Relaxed structures: Pnma LaGaO3(100) on R3m BaTiO3(11-20)

1 cell of LaGaO3(100) on 2 of BaTiO3(11-20), with [001] along [1-102]; the film is strained by +3.1% and +2.7% in the plane and −2.0% along its normal. The learned potential PET-MAD placed the film on the substrate, for up to three pairs of terminations. DFT then relaxed up to 6 Å on each side of the interface, with the rest of the substrate held and the rest of the film rigid, and the same atoms of each slab alone.

The interface (14 Ba, 14 Ga, 14 La, 84 O and 14 Ti atoms), relaxed in r2SCAN+rVV10:
140
Lattice="0.0153 5.6645 0 -8.0031 0 0 0 0 51.2" pbc="T T F"
O -6.028 4.232 6.617
O -2.026 4.232 6.617
Ba -4.006 5.642 7.649
Ba -0.004 5.642 7.649
O -4.043 2.667 7.793
O -0.041 2.667 7.793
Ti -5.999 3.031 7.872
Ti -1.997 3.031 7.872
O -6.046 1.244 9.133
O -2.044 1.244 9.133
O -6.033 4.158 9.284
O -2.031 4.158 9.284
Ti -5.945 0.079 10.591
Ti -1.943 0.079 10.591
Ba -3.997 2.823 10.647
Ba 0.005 2.823 10.647
O -4.062 5.612 10.595
O -0.061 5.612 10.595
O -6.042 1.338 12.012
O -2.04 1.338 12.012
O -6.034 4.17 12.047
O -2.033 4.17 12.047
O -4.062 2.771 13.443
O -0.06 2.771 13.443
Ti -5.956 2.886 13.443
Ti -1.955 2.886 13.443
Ba -3.989 5.661 13.443
Ba 0.013 5.661 13.443
O -6.034 4.17 14.839
O -2.033 4.17 14.839
O -6.042 1.338 14.874
O -2.04 1.338 14.874
Ti -5.964 0.054 16.27
Ti -1.962 0.054 16.27
Ba -3.997 2.829 16.27
Ba 0.005 2.829 16.27
O -4.054 5.604 16.27
O -0.053 5.604 16.27
O -6.042 1.338 17.666
O -2.04 1.338 17.666
O -6.034 4.17 17.701
O -2.033 4.17 17.701
O -4.062 2.771 19.097
O -0.06 2.771 19.097
Ti -5.956 2.886 19.097
Ti -1.955 2.886 19.097
Ba -3.989 5.661 19.097
Ba 0.013 5.661 19.097
O -6.046 1.331 20.532
O -2.038 1.33 20.532
O -6.033 4.166 20.485
O -2.035 4.165 20.486
Ti -5.951 0.041 21.927
Ti -1.948 0.039 21.926
Ba -3.996 2.821 21.92
Ba 0.008 2.822 21.917
O -4.063 5.617 21.924
O -0.062 5.596 21.925
O -6.057 1.332 23.324
O -2.022 1.341 23.324
O -6.014 4.158 23.329
O -2.052 4.166 23.331
Ti -1.961 2.853 24.749
Ba -3.995 5.65 24.737
Ba 0.006 5.653 24.746
O -4.056 2.706 24.812
Ti -5.977 2.856 24.754
O -0.049 2.866 24.795
O -5.926 4.189 26.089
O -2.14 4.169 26.097
O -6.171 1.476 26.197
O -1.911 1.459 26.187
La -4.006 2.755 27.463
La -0.011 2.796 27.528
Ga -6.035 5.619 27.486
Ga -1.996 5.616 27.485
O -4.036 0.284 27.572
O -0.02 5.251 27.576
O -5.713 4.079 28.708
O -2.33 4.094 28.72
O -6.333 1.286 28.912
O -1.732 1.304 28.898
O -0.019 3.201 30.118
La -4.02 5.582 30.086
O -4.028 2.387 30.19
Ga -6.035 2.799 30.163
Ga -2.01 2.801 30.167
La -0.02 5.658 30.221
O -5.718 4.346 31.375
O -2.332 4.338 31.377
O -6.33 1.507 31.632
O -1.716 1.506 31.624
La -4.029 2.809 32.75
O -0.032 5.223 32.798
Ga -6.018 5.616 32.845
Ga -2.015 5.615 32.845
O -4.017 0.339 32.889
La -0.019 2.759 32.94
O -5.73 4.045 34.034
O -2.318 4.031 34.036
O -6.331 1.198 34.342
O -1.736 1.214 34.343
La -4.012 5.588 35.442
Ga -6.024 2.783 35.535
Ga -2.024 2.783 35.535
O -0.007 3.171 35.489
O -4.041 2.391 35.578
La -0.02 5.643 35.63
O -2.313 4.349 36.727
O -5.718 4.365 36.729
O -6.321 1.519 37.034
O -1.726 1.533 37.032
La -4.029 2.809 38.132
O -0.032 5.223 38.179
Ga -6.018 5.616 38.227
Ga -2.015 5.615 38.226
O -4.017 0.339 38.271
La -0.019 2.759 38.321
O -5.73 4.045 39.416
O -2.318 4.031 39.418
O -6.323 1.231 39.746
O -1.73 1.229 39.749
La -4.015 5.624 40.772
Ga -2.04 2.782 40.95
O -4.032 2.39 40.956
Ga -6.011 2.787 40.951
O -0.017 3.148 40.969
La -0.031 0.041 41.072
O -5.704 4.407 41.98
O -2.334 4.404 41.979
O -6.284 1.545 42.602
O -1.773 1.553 42.589
O -0.03 5.354 43.458
Ga -5.908 5.487 43.536
Ga -2.117 5.481 43.536
O -4.025 0.404 43.636
La -4.021 2.876 43.569
La -0.024 3.031 43.749
O -5.915 3.923 44.584
O -2.129 3.909 44.585

The strained slab of Pnma LaGaO3(100) alone (14 Ga, 14 La and 42 O atoms), relaxed in r2SCAN+rVV10:
70
Lattice="0.0153 5.6645 0 -8.0031 0 0 0 0 32" pbc="T T F"
O -6.14 1.653 6.972
O -1.92 1.659 6.971
La -4.027 2.564 7.788
O -0.021 5.191 7.921
Ga -6.13 0.088 8.008
Ga -1.941 0.09 8.008
La -0.028 2.714 7.97
O -4.029 0.21 8.065
O -5.778 4.018 8.918
O -2.265 4.014 8.923
O -6.324 1.152 9.58
O -1.738 1.155 9.579
La -4.019 5.557 10.475
O -4.03 2.436 10.555
Ga -6.037 2.788 10.59
Ga -2.014 2.789 10.593
O -0.018 3.168 10.566
La -0.019 5.597 10.756
O -5.742 4.366 11.755
O -2.305 4.364 11.751
O -6.285 1.569 12.162
O -1.763 1.573 12.158
La -4.029 2.806 13.201
O -0.032 5.22 13.248
O -4.017 0.336 13.34
Ga -6.018 5.614 13.296
Ga -2.015 5.612 13.295
La -0.019 2.756 13.39
O -5.73 4.042 14.485
O -2.318 4.028 14.487
O -6.331 1.196 14.793
O -1.736 1.211 14.794
O -0.007 3.169 15.94
La -4.012 5.585 15.893
O -4.041 2.388 16.028
Ga -6.024 2.78 15.985
Ga -2.024 2.78 15.986
La -0.02 5.641 16.081
O -2.313 4.346 17.178
O -5.718 4.362 17.18
O -6.321 1.516 17.485
O -1.726 1.53 17.482
La -4.029 2.806 18.583
O -0.032 5.22 18.63
O -4.017 0.336 18.722
Ga -6.018 5.614 18.677
Ga -2.015 5.612 18.677
La -0.019 2.756 18.772
O -5.73 4.042 19.867
O -2.318 4.028 19.869
O -6.323 1.228 20.197
O -1.73 1.227 20.199
La -4.015 5.621 21.223
O -4.032 2.387 21.406
Ga -6.011 2.784 21.402
Ga -2.04 2.779 21.4
O -0.017 3.146 21.42
La -0.031 0.038 21.523
O -5.704 4.404 22.431
O -2.334 4.401 22.43
O -1.773 1.551 23.04
O -6.284 1.542 23.053
O -0.03 5.352 23.909
La -4.021 2.873 24.02
Ga -5.908 5.484 23.987
Ga -2.117 5.478 23.986
O -4.025 0.401 24.087
La -0.024 3.028 24.2
O -5.915 3.921 25.035
O -2.129 3.906 25.036

The interface (14 Ba, 14 Ga, 14 La, 84 O and 14 Ti atoms), relaxed in r2SCAN+rVV10:
140
Lattice="0.0153 5.6645 0 -8.0031 0 0 0 0 51.2" pbc="T T F"
O -6.028 4.232 6.572
O -2.026 4.232 6.572
Ba -4.006 5.642 7.604
Ba -0.004 5.642 7.604
O -4.043 2.667 7.747
O -0.041 2.667 7.747
Ti -5.999 3.031 7.827
Ti -1.997 3.031 7.827
O -6.046 1.244 9.087
O -2.044 1.244 9.087
O -6.033 4.158 9.238
O -2.031 4.158 9.238
Ti -5.945 0.079 10.545
Ti -1.943 0.079 10.545
O -4.062 5.612 10.549
O -0.061 5.612 10.549
Ba -3.997 2.823 10.602
Ba 0.005 2.823 10.602
O -6.042 1.338 11.966
O -2.04 1.338 11.966
O -6.034 4.17 12.002
O -2.033 4.17 12.002
O -4.062 2.771 13.397
O -0.06 2.771 13.397
Ti -5.956 2.886 13.397
Ti -1.955 2.886 13.397
Ba -3.989 5.661 13.397
Ba 0.013 5.661 13.397
O -6.042 1.338 14.828
O -2.04 1.338 14.828
O -6.034 4.17 14.793
O -2.033 4.17 14.793
Ti -5.964 0.054 16.224
Ti -1.962 0.054 16.224
Ba -3.997 2.829 16.224
Ba 0.005 2.829 16.224
O -4.054 5.604 16.224
O -0.053 5.604 16.224
O -6.042 1.338 17.62
O -2.04 1.338 17.62
O -6.034 4.17 17.655
O -2.033 4.17 17.655
O -4.062 2.771 19.051
O -0.06 2.771 19.051
Ti -5.956 2.886 19.051
Ti -1.955 2.886 19.051
Ba -3.989 5.661 19.051
Ba 0.013 5.661 19.051
O -6.034 4.167 20.439
O -2.035 4.166 20.44
O -6.047 1.332 20.486
O -2.039 1.33 20.486
Ti -5.951 0.041 21.879
Ti -1.947 0.039 21.881
Ba -3.995 2.821 21.875
Ba 0.006 2.824 21.872
O -4.064 5.617 21.878
O -0.062 5.597 21.88
O -6.057 1.334 23.279
O -2.022 1.342 23.277
O -6.014 4.159 23.283
O -2.051 4.167 23.285
Ti -5.976 2.857 24.706
Ti -1.96 2.854 24.705
O -0.05 2.867 24.749
Ba -3.995 5.653 24.691
Ba 0.006 5.654 24.7
O -4.056 2.707 24.766
O -5.926 4.191 26.043
O -1.911 1.459 26.139
O -2.14 4.17 26.051
O -6.172 1.479 26.153
La -4.005 2.759 27.416
Ga -6.035 5.62 27.44
Ga -1.996 5.618 27.439
O -4.036 0.286 27.526
La -0.006 2.798 27.483
O -0.02 5.253 27.529
O -5.714 4.078 28.661
O -2.331 4.098 28.675
O -6.333 1.286 28.868
O -1.731 1.307 28.851
La -4.021 5.585 30.04
O -4.027 2.389 30.145
Ga -6.035 2.8 30.118
Ga -2.009 2.804 30.121
O -0.018 3.204 30.073
La -0.021 5.661 30.176
O -5.718 4.348 31.329
O -2.332 4.341 31.331
O -6.329 1.51 31.587
O -1.716 1.508 31.578
La -4.029 2.812 32.705
O -4.017 0.342 32.843
O -0.032 5.226 32.752
Ga -6.018 5.619 32.799
Ga -2.015 5.617 32.799
La -0.019 2.761 32.894
O -5.73 4.047 33.988
O -2.318 4.034 33.99
O -6.331 1.201 34.297
O -1.736 1.217 34.297
O -0.007 3.174 35.443
La -4.012 5.591 35.396
O -4.041 2.394 35.532
Ga -6.024 2.785 35.489
Ga -2.024 2.786 35.489
La -0.02 5.646 35.584
O -5.718 4.368 36.683
O -2.313 4.352 36.681
O -6.321 1.522 36.988
O -1.726 1.536 36.986
La -4.029 2.812 38.086
O -0.032 5.226 38.133
O -4.017 0.342 38.225
Ga -6.018 5.619 38.181
Ga -2.015 5.617 38.181
La -0.019 2.761 38.275
O -5.73 4.047 39.37
O -2.318 4.034 39.372
O -1.699 1.271 39.573
O -6.4 1.214 39.735
Ga -6.027 2.83 40.82
La -3.895 5.553 40.84
O -4.154 2.304 40.913
Ga -2.071 2.73 40.864
O -7.992 3.13 40.964
La -0.03 5.663 41.037
O -5.764 4.405 41.971
O -1.828 1.24 42.053
O -2.427 4.029 42.179
O -6.338 1.427 42.854
La -4.099 2.829 43.524
O -3.951 0.209 43.614
Ga -5.832 5.452 43.593
Ga -2.079 0.444 43.736
La -0.122 2.989 43.658
O -0.427 5.268 43.712
O -2.061 2.094 44.631
O -5.969 3.934 44.591

The strained slab of Pnma LaGaO3(100) alone (14 Ga, 14 La and 42 O atoms), relaxed in r2SCAN+rVV10:
70
Lattice="0.0153 5.6645 0 -8.0031 0 0 0 0 32" pbc="T T F"
O -6.137 1.651 6.924
O -1.918 1.666 6.925
La -4.026 2.566 7.741
La -0.029 2.717 7.925
O -0.025 5.195 7.875
Ga -6.135 0.09 7.962
Ga -1.942 0.096 7.963
O -4.018 0.216 8.022
O -5.778 4.025 8.866
O -2.264 4.017 8.883
O -6.325 1.157 9.533
O -1.733 1.161 9.533
La -4.018 5.559 10.427
O -4.032 2.44 10.509
Ga -6.036 2.791 10.546
Ga -2.014 2.794 10.547
O -0.016 3.174 10.522
La -0.019 5.601 10.712
O -5.741 4.371 11.708
O -2.304 4.369 11.706
O -6.285 1.572 12.117
O -1.763 1.578 12.112
La -4.029 2.811 13.156
O -0.031 5.224 13.203
Ga -6.018 5.618 13.25
Ga -2.015 5.616 13.25
O -4.016 0.341 13.295
La -0.019 2.76 13.345
O -5.73 4.046 14.439
O -2.318 4.032 14.441
O -6.331 1.2 14.748
O -1.736 1.215 14.748
La -4.012 5.589 15.847
Ga -6.024 2.784 15.94
Ga -2.024 2.784 15.941
O -0.007 3.173 15.894
O -4.04 2.393 15.983
La -0.02 5.645 16.035
O -5.718 4.367 17.134
O -2.312 4.351 17.133
O -6.321 1.52 17.439
O -1.726 1.534 17.437
La -4.029 2.811 18.537
O -0.031 5.224 18.585
Ga -6.018 5.618 18.632
Ga -2.015 5.616 18.632
O -4.016 0.341 18.676
La -0.019 2.76 18.727
O -5.73 4.046 19.821
O -2.318 4.032 19.823
O -1.699 1.27 20.024
O -6.4 1.213 20.186
Ga -2.071 2.729 21.315
Ga -6.027 2.828 21.271
La -3.895 5.551 21.291
O -4.154 2.303 21.364
O -7.992 3.128 21.415
La -0.029 5.662 21.488
O -5.764 4.404 22.422
O -1.828 1.238 22.504
O -2.427 4.027 22.63
O -6.338 1.425 23.305
La -4.099 2.828 23.975
Ga -5.831 5.45 24.044
O -3.95 0.208 24.065
La -0.122 2.988 24.109
Ga -2.079 0.443 24.187
O -0.427 5.267 24.163
O -5.968 3.932 25.042
O -2.061 2.093 25.082
